Relaxed crystal structures

NiIn2O4 (Imma), relaxed in HSE06:
{"group": "Imma", "cell": {"a": 6.233, "b": 6.343, "c": 8.777}, "sites": [["Ni", "4c", 0.25, 0.25, 0.25], ["In", "4a", 0, 0, 0], ["In", "4e", 0, 0.25, 0.6286], ["O", "8h", 0, 0.0242, 0.2438], ["O", "8i", 0.2343, 0.25, 0.0116]]}

NiAl2O4 (Imma), relaxed in HSE06:
{"group": "Imma", "cell": {"a": 5.621, "b": 5.726, "c": 8.05}, "sites": [["Ni", "4c", 0.25, 0.25, 0.25], ["Al", "4a", 0, 0, 0], ["Al", "4e", 0, 0.25, 0.6331], ["O", "8h", 0, -0.0023, 0.2338], ["O", "8i", 0.2348, 0.25, 0.9961]]}
